Relaxed surfaces of ZrB (Fm-3m)

Miller indices refer to the conventional cell with roughly a = 4.9 Å. A slab's termination, or an adsorbate's site, needn't be the most stable one. Unless it was free, the lattice is the bulk crystal's, which may come from another functional.

A (311) slab (11 B and 11 Zr atoms), relaxed in r2SCAN with the first 10 atoms held:
22
Lattice="3.4733 0 0 -1.7367 5.7598 0 0 0 30.5507" pbc="T T F"
B 1.737 4.713 11.943
Zr 1.737 0.524 12.684
B 0 2.094 13.424
Zr 1.737 3.665 14.165
B 0 5.236 14.905
Zr 0 1.047 15.646
B 1.737 2.618 16.386
Zr 0 4.189 17.127
B 0 0 17.867
Zr 1.737 1.571 18.608
Zr 1.736 2.786 7.965
B 0 3.903 8.914
B -0.001 2.081 9.274
Zr 1.737 5.519 9.757
B 1.738 1.558 9.999
Zr 0.001 3.159 11.342
B 0 3.156 19.321
Zr 1.736 4.717 20.093
B 1.735 0.554 20.904
Zr -0.001 2.148 21.485
B 1.734 3.691 22.391
Zr -0.002 5.119 22.873
